Relaxed structures from a DFT study of interstitial H near the interface of amorphous Al2O3 on amorphous InGaZn4O7

They can include metastable forms and reference structures, such as a clean host or a free molecule. Learned potentials proposed many of the starting structures, and made any amorphous part.

A periodic cell (Al52Ga11HIn11O155Zn44, charge +1), relaxed in HSE06:
274
Lattice="11 0 0 0 11 0 0 0 25.5228" pbc="T T T"
Al 3.627 1.351 0.019
Zn 3.578 4.384 0.035
Zn 0.565 1.347 0.158
O 5.523 3.884 0.156
O 8.572 7.771 0.173
Al 10.696 4.598 0.328
Zn 2.282 6.945 0.308
Zn 10.533 7.913 0.416
Zn 5.102 8.648 0.362
Ga 6.655 0.507 0.482
O 7.011 9.739 0.571
In 7.585 5.844 0.651
O 3.209 8.831 0.759
Zn 8.631 2.315 1.388
O 3.01 5.615 1.423
O 6.025 7.217 1.419
O 3.972 1.878 1.675
O 10.447 1.574 1.812
O 7.787 3.996 2.047
O 6.88 1.375 2.087
O 10.876 4.492 2.116
O 0.87 7.615 2.105
In 7.756 8.464 2.107
In 5.74 3.212 2.241
Zn 4.473 6.537 2.365
Zn 1.372 5.722 2.556
O 8.674 6.607 2.561
Zn 2.379 8.893 2.583
Zn 10.703 10.914 2.756
Ga 3.073 0.98 3.016
O 9.548 9.37 2.958
O 1.692 10.694 3.026
Zn 0.347 2.808 3.149
O 4.901 4.893 3.293
Zn 10.503 7.703 3.536
In 8.957 4.834 3.621
O 3.806 7.923 3.622
O 6.974 9.584 3.65
O 4.405 0.024 3.832
Zn 6.32 0.65 3.821
O 2.193 2.449 3.796
O 5.538 2.553 4.348
O 1.971 5.477 4.439
Zn 5.289 8.962 4.426
In 3.465 3.877 4.596
Ga 8.673 10.015 4.597
O 10.227 3.416 4.689
O 10.305 0.179 4.773
Zn 5.785 5.739 4.817
O 0.961 8.422 4.881
O 9.976 6.34 5.031
Zn 1.097 10.381 5.04
Zn 2.633 7.317 5.086
O 7.698 0.454 5.312
O 7.6 5.024 5.266
O 6.384 7.381 5.567
Zn 4.241 0.49 5.705
In 0.402 4.858 5.735
O 8.958 8.661 5.83
Zn 9.43 1.568 5.913
Ga 8.166 6.87 5.896
O 4.64 4.673 6.064
O 2.392 0.202 6.234
In 6.45 3.243 6.156
O 5.059 9.748 6.201
In 10.805 7.991 6.597
O 1.781 3.577 6.682
Zn 6.638 10.828 6.82
O 3.264 7.716 6.872
O 5.359 1.466 7
Zn 1.481 1.661 7.018
O 8.189 2.474 7.13
Zn 5.338 8.107 7.196
O 0.576 6.184 7.428
Zn 2.81 9.59 7.443
O 10.681 1.43 7.614
O 8.715 6.869 7.736
O 0.821 9.339 7.729
Zn 4.666 5.162 7.95
O 6.242 4.081 8.156
Zn 2.313 6.847 8.296
O 6.842 9.669 8.35
Zn 4.202 1.272 8.538
Ga 1.956 3.846 8.524
Zn 9.712 2.841 8.56
O 5.593 6.79 8.572
Zn 0.038 10.813 8.674
Zn 7.018 2.439 8.787
Zn 7.322 5.632 8.795
O 2.524 2.122 8.908
Zn 10.252 5.714 8.949
O 3.884 10.325 8.975
O 3.105 5.129 9.114
In 8.351 8.493 9.094
O 0.381 4.007 9.421
O 8.78 4.448 9.352
O 9.472 10.118 9.725
Zn 5.752 10.418 9.777
O 5.679 1.471 9.888
O 2.526 7.704 9.988
O 8.537 2.018 10.093
O 10.512 7.105 10.273
O 1.145 10.986 10.311
O 7.566 7.109 10.412
Zn 5.583 7.208 10.451
In 2.816 9.65 10.708
Ga 8.478 0.336 10.81
In 2.143 1.704 11.006
Ga 8.418 3.67 11.114
Ga 1.134 7.259 11.095
Zn 3.447 5.096 11.222
O 7.038 10.335 11.323
Ga 5.393 2.471 11.405
O 6.598 3.884 11.354
Zn 0.382 4.395 11.39
O 4.819 8.792 11.427
Zn 10.739 9.972 11.424
O 3.69 3.172 11.485
Zn 9.012 6.941 11.722
H 5.522 9.409 11.701
O 3.513 0.299 11.813
O 9.579 4.936 11.854
O 4.952 6.1 11.964
O 1.192 8.83 12.043
O 0.661 2.628 12.131
O 1.698 5.745 12.069
O 9.634 0.358 12.228
O 9.408 8.641 12.639
Zn 6.504 5.253 12.797
O 8.447 2.656 12.907
Zn 7.826 9.649 13.045
O 5.621 1.622 13.134
Ga 10.148 1.932 13.111
Zn 4.734 7.614 13.196
Al 4.101 0.536 13.436
O 7.993 6.233 13.628
Zn 0.02 8.576 13.704
Zn 9.649 5.261 13.815
O 2.958 7.519 13.911
Ga 7.101 2.418 14.134
Zn 4.288 3.251 14.116
Al 1.96 6.047 14.064
O 6.325 8.316 14.126
O 3.145 1.673 14.248
Zn 1.514 2.702 14.168
O 2.711 4.424 14.241
O 0.193 6.673 14.231
O 0.174 1.216 14.389
O 10.56 3.737 14.414
O 6.166 4.057 14.353
O 4.212 9.99 14.355
O 7.204 10.635 14.606
O 1.225 9.632 14.845
Al 7.567 7.31 14.992
Al 2.836 8.927 14.965
Al 5.78 9.763 15.269
Al 0.348 0.002 15.564
O 7.787 1.883 15.775
O 9.049 7.82 15.846
Al 8.109 0.176 15.997
O 4.321 5.691 16.008
O 1.771 5.984 15.986
O 9.695 10.416 15.959
Al 10.761 3.791 16.136
Al 5.878 4.775 16.077
Al 0.148 6.72 16.061
O 4.577 3.239 16.174
Al 2.935 4.44 16.16
O 6.785 6.378 16.234
O 1.487 3.248 16.274
O 5.333 0.165 16.56
O 10.08 5.423 16.598
O 3.171 8.406 16.599
O 6.38 8.907 16.706
O 7.385 4.157 16.983
Al 9.722 8.966 16.98
O 0.89 0.547 17.058
Al 4.837 1.781 17.134
O 0.322 8.194 17.074
O 9.837 2.885 17.256
Al 3.513 6.488 17.427
Al 1.61 1.995 17.548
Al 7.957 2.536 17.537
Al 8.542 5.353 17.563
O 7.732 0.018 17.738
Al 6.417 7.458 17.802
Al 1.911 8.646 17.845
O 3.278 1.526 17.948
O 3.058 4.732 17.937
Al 6.082 10.247 17.989
O 6.164 2.342 18.217
O 5.024 6.549 18.439
O 7.777 6.598 18.568
O 2.417 7.193 18.632
O 9.476 9.435 18.674
O 2.209 10.039 18.838
O 1.086 2.944 18.933
O 8.784 1.901 19.097
Al 10.191 3.075 19.115
O 9.161 4.575 19.113
O 5.97 8.817 19.076
Al 8.94 0.143 19.249
O 5.088 0.135 19.325
Al 3.327 0.334 19.256
Al 2.506 4.187 19.494
Al 5.739 3.105 19.73
O 3.942 3.115 20.108
O 6.45 4.697 20.063
O 1.136 5.294 20.076
Al 5.19 5.935 20.088
O 0.729 8.414 20.142
Al 10.002 8.51 20.067
Al 8.177 5.632 20.162
O 10.672 0.255 20.262
Al 2.027 6.957 20.338
Al 1.177 10.147 20.424
O 9.325 7.005 20.467
O 3.57 5.583 20.641
Al 5.042 8.646 20.573
O 7.753 10.806 20.558
O 2.444 0.422 20.789
Al 6.105 0.35 20.866
O 10.531 3.03 20.95
O 3.313 8.337 20.974
O 5.9 2.072 21.151
O 5.856 7.162 21.193
Al 0.57 4.362 21.425
O 9.523 9.192 21.647
Al 10.748 1.427 21.669
O 5.296 9.991 21.658
Al 4.255 2.638 21.849
O 2.188 3.767 22.047
O 8.374 5.557 22.028
O 1.837 6.643 22.138
Al 9.027 7.304 22.191
Al 8.408 10.49 22.226
O 0.948 10.08 22.357
O 9.236 1.13 22.518
Al 3.286 5.342 22.508
Al 2.35 0.324 22.577
Al 2.979 8.074 22.74
O 3.957 1.154 22.773
O 4.715 4.087 22.819
O 1.067 1.62 22.937
O 6.839 0.329 22.987
O 10.79 4.823 22.962
O 7.635 7.939 23.011
Al 5.977 7.224 23.084
O 4.213 6.835 23.163
Al 8.961 4.592 23.34
O 10.435 7.499 23.273
O 7.562 3.389 23.397
Al 10.617 9.315 23.366
Al 5.07 10.569 23.379
Al 7.901 1.668 23.533
O 3.258 9.853 23.48
Al 0.816 6.364 23.644
Al 1.646 3.276 23.766
O 8.967 9.953 23.891
Al 6.048 4.225 23.995
O 2.285 5.102 24.09
O 5.761 8.876 24.084
O 6.537 5.887 24.217
O 1.934 7.88 24.204
Al 7.706 8.896 24.549
O 3.009 2.739 24.757
Al 2.123 9.575 24.994
O 5.055 0.414 25.074
O 0.394 3.176 25.09
O 9.084 4.756 25.12
O 0.302 9.55 25.078
O 8.026 1.48 25.256
O 0.359 6.163 25.42
O 2.186 0.319 25.511

A periodic cell (Al52Ga11HIn11O155Zn44, net moment 1 μB), relaxed in HSE06:
274
Lattice="11 0 0 0 11 0 0 0 25.5228" pbc="T T T"
Al 3.611 1.332 0.019
Zn 3.56 4.38 0.034
O 5.501 3.865 0.146
Zn 0.551 1.338 0.168
O 8.555 7.751 0.159
Al 10.678 4.577 0.322
Zn 2.222 6.967 0.361
Zn 10.506 7.893 0.421
Zn 5.085 8.622 0.361
Ga 6.631 0.484 0.494
O 6.995 9.716 0.56
In 7.565 5.813 0.659
O 3.195 8.837 0.754
Zn 8.606 2.283 1.402
O 2.99 5.606 1.412
O 6 7.196 1.411
O 3.958 1.832 1.679
O 10.425 1.542 1.797
O 7.755 3.968 2.034
O 6.859 1.348 2.095
O 10.864 4.46 2.103
O 0.876 7.587 2.085
In 7.742 8.439 2.105
In 5.711 3.185 2.252
Zn 4.455 6.512 2.375
O 8.639 6.565 2.529
Zn 1.364 5.672 2.569
Zn 2.378 8.885 2.591
Zn 10.693 10.885 2.753
O 9.541 9.333 2.947
O 1.684 10.675 3.017
Ga 3.072 0.956 3.05
Zn 0.329 2.772 3.15
O 4.852 4.854 3.291
Zn 10.506 7.68 3.526
In 8.934 4.801 3.614
O 3.8 7.915 3.618
O 6.974 9.589 3.628
O 2.173 2.421 3.801
Zn 6.316 0.652 3.863
O 4.4 10.999 3.872
O 5.548 2.535 4.357
O 1.947 5.454 4.449
Zn 5.3 8.955 4.419
Ga 8.655 10.003 4.596
O 10.194 3.369 4.682
In 3.432 3.844 4.654
O 10.289 0.156 4.757
Zn 5.776 5.684 4.789
O 0.938 8.408 4.864
O 9.947 6.331 5.005
Zn 1.079 10.366 5.042
Zn 2.599 7.293 5.058
O 7.692 0.433 5.347
O 7.589 4.991 5.269
O 6.358 7.345 5.502
In 0.369 4.817 5.742
Zn 4.258 0.418 5.766
O 8.91 8.656 5.84
Zn 9.427 1.568 5.894
Ga 8.14 6.851 5.872
O 4.657 4.65 6.084
O 2.385 0.173 6.231
In 6.45 3.222 6.174
O 5.163 9.715 6.226
In 10.768 7.968 6.574
O 1.819 3.561 6.676
O 3.22 7.722 6.843
Zn 6.676 10.814 6.915
O 5.375 1.452 7.032
Zn 1.493 1.649 7.008
O 8.19 2.454 7.147
Zn 5.235 8.007 7.103
O 0.561 6.169 7.416
Zn 2.711 9.57 7.482
O 10.691 1.441 7.616
O 8.69 6.86 7.717
O 0.739 9.347 7.702
Zn 4.683 5.107 7.975
O 6.247 4.026 8.213
Zn 2.297 6.801 8.259
Zn 9.693 2.877 8.519
Ga 1.967 3.833 8.526
O 5.611 6.776 8.52
Zn 4.218 1.207 8.564
O 6.928 9.894 8.588
Zn 0.024 10.825 8.68
Zn 6.983 2.321 8.772
Zn 7.313 5.625 8.79
O 2.566 2.134 8.946
Zn 10.266 5.719 8.932
O 3.826 10.314 8.923
In 8.363 8.509 9.034
O 3.118 5.118 9.127
O 0.4 4.005 9.437
O 8.793 4.487 9.358
O 9.49 10.105 9.812
O 2.466 7.699 9.921
O 5.669 1.405 9.96
Zn 5.652 10.268 10.009
O 8.551 2.057 10.081
O 10.504 7.1 10.273
O 1.171 10.976 10.289
O 7.558 7.178 10.407
Zn 5.553 7.313 10.379
In 2.856 9.624 10.695
Ga 8.647 0.418 10.841
In 2.136 1.71 11
Ga 8.427 3.703 11.098
Ga 1.132 7.257 11.073
Zn 3.476 5.149 11.204
O 4.834 8.916 11.237
Ga 5.399 2.529 11.376
O 6.613 3.923 11.369
Zn 0.41 4.416 11.389
Zn 10.822 9.982 11.44
O 3.72 3.224 11.594
O 7.131 10.637 11.627
Zn 9.018 6.952 11.678
O 3.463 0.322 11.836
O 9.599 4.944 11.866
O 4.957 6.185 11.932
H 6.646 0.316 12.146
O 1.721 5.771 12.083
O 1.228 8.806 12.057
O 9.813 0.434 12.23
O 0.738 2.68 12.19
O 9.446 8.637 12.649
Zn 6.474 5.331 12.775
O 8.453 2.624 12.88
Zn 4.744 7.881 12.969
O 5.715 1.526 13.055
Ga 10.197 2.016 13.168
Zn 7.867 9.514 13.181
Al 4.129 0.538 13.418
O 7.988 6.242 13.637
Zn 0.067 8.563 13.704
Zn 9.662 5.303 13.813
O 3.026 7.544 13.893
Zn 4.293 3.325 14.03
Al 2.02 6.081 14.043
Ga 7.121 2.432 14.118
O 6.353 8.341 14.114
Zn 1.594 2.678 14.169
O 3.256 1.702 14.286
O 6.156 4.051 14.319
O 2.702 4.436 14.259
O 0.234 6.666 14.262
O 4.235 9.995 14.343
O 0.225 1.256 14.44
O 10.49 3.724 14.41
O 7.22 10.639 14.634
O 1.253 9.64 14.85
Al 7.542 7.299 15.002
Al 2.866 8.927 14.96
Al 5.787 9.772 15.278
Al 0.371 0.003 15.575
O 7.795 1.891 15.77
O 9.003 7.84 15.856
Al 8.13 0.19 16.006
O 4.332 5.682 16.014
O 1.841 6.019 16.017
O 9.714 10.423 15.959
Al 10.751 3.77 16.121
Al 5.875 4.761 16.068
Al 0.21 6.701 16.085
O 4.591 3.249 16.169
Al 2.961 4.426 16.164
O 6.774 6.366 16.241
O 1.485 3.254 16.268
O 5.332 0.164 16.563
O 10.105 5.422 16.598
O 3.179 8.423 16.603
O 6.348 8.896 16.711
O 7.396 4.156 16.964
Al 9.719 8.964 16.972
O 0.899 0.542 17.078
Al 4.835 1.784 17.116
O 0.322 8.195 17.067
O 9.839 2.874 17.254
Al 3.487 6.483 17.407
Al 1.612 2.001 17.547
Al 7.955 2.542 17.534
Al 8.545 5.36 17.55
O 7.732 0.006 17.735
Al 6.399 7.451 17.803
Al 1.915 8.653 17.841
O 3.281 1.527 17.941
O 3.06 4.716 17.944
Al 6.076 10.243 17.992
O 6.165 2.341 18.205
O 5 6.557 18.44
O 7.766 6.59 18.563
O 2.397 7.187 18.623
O 9.477 9.43 18.668
O 2.213 10.035 18.844
O 1.082 2.939 18.934
O 8.778 1.896 19.091
Al 10.187 3.069 19.111
O 9.153 4.569 19.099
O 5.974 8.814 19.082
Al 8.937 0.137 19.247
O 5.086 0.133 19.329
Al 3.326 0.338 19.257
Al 2.504 4.183 19.504
Al 5.731 3.09 19.723
O 6.438 4.686 20.046
O 3.936 3.093 20.104
O 1.121 5.29 20.068
Al 5.175 5.922 20.077
O 0.722 8.411 20.139
Al 9.995 8.502 20.063
Al 8.165 5.623 20.152
O 10.664 0.251 20.258
Al 2.014 6.952 20.332
Al 1.17 10.144 20.424
O 9.319 6.995 20.458
O 3.556 5.563 20.63
Al 5.034 8.629 20.569
O 7.749 10.798 20.553
O 2.436 0.417 20.789
Al 6.102 0.337 20.879
O 10.517 3.023 20.943
O 3.306 8.317 20.968
O 5.9 2.063 21.145
O 5.848 7.143 21.183
Al 0.555 4.357 21.42
O 9.513 9.183 21.639
Al 10.737 1.422 21.668
O 5.285 9.973 21.654
Al 4.253 2.62 21.845
O 2.174 3.755 22.029
O 8.36 5.543 22.014
O 1.827 6.631 22.13
Al 9.019 7.29 22.183
Al 8.401 10.479 22.222
O 0.934 10.074 22.354
O 9.226 1.12 22.518
Al 3.272 5.323 22.502
Al 2.339 0.314 22.581
Al 2.973 8.052 22.739
O 3.952 1.137 22.764
O 4.704 4.071 22.808
O 1.06 1.614 22.922
O 10.77 4.816 22.949
O 6.826 0.316 22.967
O 7.624 7.926 22.999
O 4.206 6.811 23.149
Al 5.969 7.203 23.078
Al 8.941 4.581 23.334
O 10.43 7.487 23.258
O 7.546 3.373 23.386
Al 10.607 9.299 23.364
Al 5.056 10.545 23.378
Al 7.886 1.653 23.535
O 3.248 9.831 23.466
Al 0.81 6.348 23.644
Al 1.639 3.261 23.76
O 8.954 9.938 23.884
Al 6.032 4.207 23.994
O 2.267 5.079 24.073
O 5.745 8.854 24.075
O 6.53 5.866 24.203
O 1.932 7.855 24.206
Al 7.692 8.878 24.545
O 3.003 2.726 24.753
Al 2.11 9.558 24.985
O 5.039 0.394 25.064
O 0.381 3.161 25.073
O 9.068 4.737 25.109
O 0.29 9.521 25.07
O 7.995 1.46 25.255
O 0.335 6.145 25.408
O 2.164 0.31 25.46

A periodic cell (Al52Ga11HIn11O155Zn44, net moment 1 μB), relaxed in HSE06:
274
Lattice="11 0 0 0 11 0 0 0 25.5228" pbc="T T T"
Al 3.62 1.351 0.027
Zn 3.568 4.394 0.034
Zn 0.557 1.346 0.184
O 5.516 3.888 0.161
O 8.563 7.767 0.164
Al 10.691 4.593 0.326
Zn 2.242 6.98 0.357
Zn 10.52 7.913 0.421
Zn 5.09 8.641 0.361
Ga 6.646 0.504 0.49
O 7.005 9.736 0.561
In 7.577 5.833 0.659
O 3.201 8.846 0.764
Zn 8.622 2.301 1.41
O 2.998 5.617 1.418
O 6.013 7.209 1.411
O 3.957 1.869 1.684
O 10.437 1.561 1.824
O 6.871 1.369 2.095
O 7.773 3.985 2.056
O 10.871 4.485 2.109
O 0.869 7.608 2.088
In 7.748 8.459 2.1
In 5.721 3.202 2.256
Zn 4.465 6.529 2.37
O 8.655 6.593 2.545
Zn 1.364 5.709 2.563
Zn 2.366 8.91 2.606
Zn 10.727 10.902 2.798
O 9.537 9.368 2.938
Ga 3.054 0.967 3.038
O 1.683 10.692 3.028
Zn 0.338 2.803 3.15
O 4.878 4.883 3.302
Zn 10.491 7.705 3.534
In 8.939 4.831 3.632
O 3.794 7.918 3.612
O 6.955 9.583 3.627
O 4.406 0.019 3.825
Zn 6.312 0.647 3.839
O 2.183 2.456 3.79
O 5.54 2.546 4.356
O 1.962 5.468 4.437
Zn 5.279 8.953 4.43
In 3.445 3.868 4.625
Ga 8.639 10.01 4.582
O 10.212 3.405 4.682
O 10.271 0.162 4.781
Zn 5.759 5.725 4.832
O 0.921 8.38 4.859
O 9.961 6.308 5.015
Zn 2.608 7.319 5.071
Zn 0.998 10.321 5.231
O 7.667 0.425 5.344
O 7.581 5.022 5.278
O 6.349 7.376 5.557
Zn 4.262 0.495 5.704
In 0.389 4.841 5.729
O 8.927 8.628 5.763
Zn 9.417 1.549 5.928
Ga 8.124 6.867 5.902
O 4.643 4.644 6.08
O 2.416 0.243 6.195
In 6.446 3.225 6.179
O 5.059 9.748 6.19
In 10.738 7.942 6.594
O 1.808 3.601 6.672
O 3.249 7.728 6.842
Zn 6.619 10.806 6.889
O 5.371 1.463 7.013
Zn 1.519 1.68 7.013
O 8.186 2.461 7.138
Zn 5.339 8.134 7.223
O 0.56 6.17 7.415
O 0.747 9.495 7.449
Zn 2.795 9.596 7.423
O 10.706 1.485 7.584
O 8.736 6.921 7.725
Zn 4.683 5.119 7.969
O 6.251 4.042 8.192
Zn 2.33 6.793 8.232
O 6.75 9.625 8.41
Zn 9.712 2.874 8.539
Ga 1.968 3.844 8.528
O 5.599 6.758 8.536
Zn 4.228 1.204 8.564
Zn 0.051 10.845 8.633
Zn 7.002 2.373 8.803
Zn 7.308 5.634 8.829
O 2.55 2.128 8.893
O 3.828 10.316 8.925
Zn 10.245 5.736 8.953
O 3.117 5.127 9.117
In 8.316 8.523 9.148
O 8.788 4.479 9.342
O 0.395 4.026 9.419
O 9.507 10.141 9.667
O 2.353 7.747 9.849
O 5.682 1.388 9.919
Zn 5.66 10.214 10.026
O 8.593 2.053 10.064
O 10.459 7.137 10.268
O 1.166 10.969 10.258
O 7.54 7.083 10.411
Zn 5.529 7.27 10.402
In 2.837 9.616 10.694
Ga 8.55 0.371 10.8
In 2.151 1.691 10.978
Ga 8.432 3.684 11.107
Ga 1.099 7.258 11.065
Zn 3.48 5.09 11.24
O 4.749 8.839 11.233
O 7.225 10.183 11.268
Ga 5.42 2.444 11.405
O 6.615 3.873 11.376
Zn 0.406 4.401 11.388
Zn 10.769 9.948 11.375
O 3.716 3.165 11.482
Zn 8.99 6.952 11.723
O 3.48 0.315 11.833
O 9.602 4.945 11.842
H 7.04 0.842 11.868
O 4.95 6.139 11.949
O 1.202 8.814 12.037
O 0.707 2.643 12.136
O 1.713 5.766 12.052
O 9.757 0.389 12.168
O 9.427 8.642 12.647
Zn 6.473 5.296 12.787
O 8.5 2.693 12.938
Zn 4.73 7.853 12.977
Zn 7.775 9.557 13.048
Ga 10.185 1.931 13.089
O 5.572 1.674 13.21
Al 4.062 0.546 13.451
O 8.003 6.242 13.621
Zn 0.043 8.594 13.694
Zn 9.668 5.287 13.799
O 3.012 7.545 13.89
Al 2.013 6.079 14.044
Ga 7.126 2.451 14.133
Zn 4.299 3.239 14.103
O 6.342 8.335 14.103
Zn 1.522 2.744 14.157
O 2.745 4.446 14.239
O 0.239 6.697 14.244
O 3.116 1.67 14.298
O 0.154 1.273 14.437
O 10.628 3.81 14.416
O 6.194 4.086 14.355
O 4.222 9.999 14.354
O 7.224 10.641 14.604
O 1.249 9.658 14.839
Al 7.563 7.319 14.98
Al 2.856 8.929 14.958
Al 5.793 9.775 15.252
Al 0.369 0.024 15.565
O 7.798 1.893 15.781
O 9.023 7.85 15.85
Al 8.127 0.185 15.987
O 4.347 5.696 16.026
O 1.829 6.013 16.001
O 9.718 10.435 15.967
Al 10.789 3.82 16.136
Al 5.898 4.788 16.064
Al 0.203 6.726 16.063
O 4.592 3.246 16.167
Al 2.971 4.444 16.159
O 6.803 6.388 16.237
O 1.51 3.274 16.285
O 5.34 0.177 16.555
O 10.112 5.455 16.617
O 3.176 8.42 16.6
O 6.343 8.906 16.7
O 7.402 4.173 16.98
Al 9.729 8.976 16.971
O 0.91 0.557 17.067
Al 4.848 1.79 17.124
O 0.332 8.207 17.066
O 9.855 2.913 17.248
Al 3.505 6.498 17.415
Al 1.627 2.011 17.542
Al 7.972 2.556 17.524
Al 8.555 5.376 17.556
O 7.738 0 17.729
Al 6.415 7.464 17.796
Al 1.918 8.659 17.839
O 3.292 1.538 17.95
O 3.074 4.735 17.945
Al 6.081 10.248 17.975
O 6.176 2.35 18.212
O 5.015 6.575 18.446
O 7.774 6.604 18.572
O 2.409 7.2 18.629
O 9.489 9.436 18.672
O 2.214 10.043 18.843
O 1.096 2.948 18.937
O 8.8 1.899 19.073
Al 10.2 3.083 19.104
O 9.161 4.58 19.11
O 5.991 8.828 19.081
Al 8.942 0.141 19.234
O 5.09 0.138 19.32
Al 3.33 0.343 19.254
Al 2.511 4.192 19.497
Al 5.741 3.106 19.724
O 3.946 3.113 20.11
O 6.447 4.7 20.058
O 1.135 5.3 20.075
Al 5.187 5.939 20.082
Al 10.006 8.511 20.067
Al 8.175 5.636 20.157
O 0.732 8.418 20.152
O 10.675 0.257 20.264
Al 2.027 6.963 20.337
Al 1.179 10.152 20.425
O 9.33 7.006 20.466
O 3.569 5.582 20.64
Al 5.049 8.646 20.568
O 7.76 10.817 20.555
O 2.449 0.424 20.791
Al 6.108 0.349 20.854
O 10.527 3.033 20.943
O 3.321 8.335 20.975
O 5.907 2.071 21.145
O 5.858 7.161 21.191
Al 0.567 4.364 21.423
O 9.521 9.194 21.645
Al 10.747 1.432 21.666
O 5.302 9.993 21.654
Al 4.264 2.634 21.847
O 2.185 3.768 22.04
O 8.37 5.557 22.024
O 1.839 6.645 22.137
Al 9.028 7.304 22.189
Al 8.41 10.496 22.224
O 0.948 10.083 22.36
O 9.238 1.135 22.523
Al 3.283 5.337 22.506
Al 2.35 0.326 22.58
Al 2.984 8.069 22.743
O 3.961 1.152 22.769
O 4.715 4.083 22.818
O 1.069 1.625 22.927
O 6.842 0.328 22.99
O 10.784 4.822 22.959
O 7.634 7.938 23.008
Al 5.978 7.219 23.081
O 4.216 6.826 23.16
Al 8.954 4.593 23.34
O 10.439 7.499 23.267
O 7.558 3.386 23.398
Al 10.617 9.313 23.365
Al 5.071 10.57 23.377
Al 7.901 1.666 23.543
O 3.26 9.85 23.476
Al 0.822 6.362 23.648
Al 1.646 3.272 23.764
O 8.966 9.952 23.888
Al 6.043 4.222 24.001
O 2.278 5.095 24.082
O 5.755 8.871 24.08
O 6.54 5.882 24.212
O 1.942 7.873 24.21
Al 7.701 8.896 24.546
O 3.013 2.741 24.755
Al 2.121 9.576 24.991
O 5.049 0.416 25.074
O 0.392 3.17 25.088
O 9.078 4.75 25.119
O 0.301 9.541 25.074
O 8.019 1.479 25.265
O 0.347 6.16 25.414
O 2.175 0.325 25.485
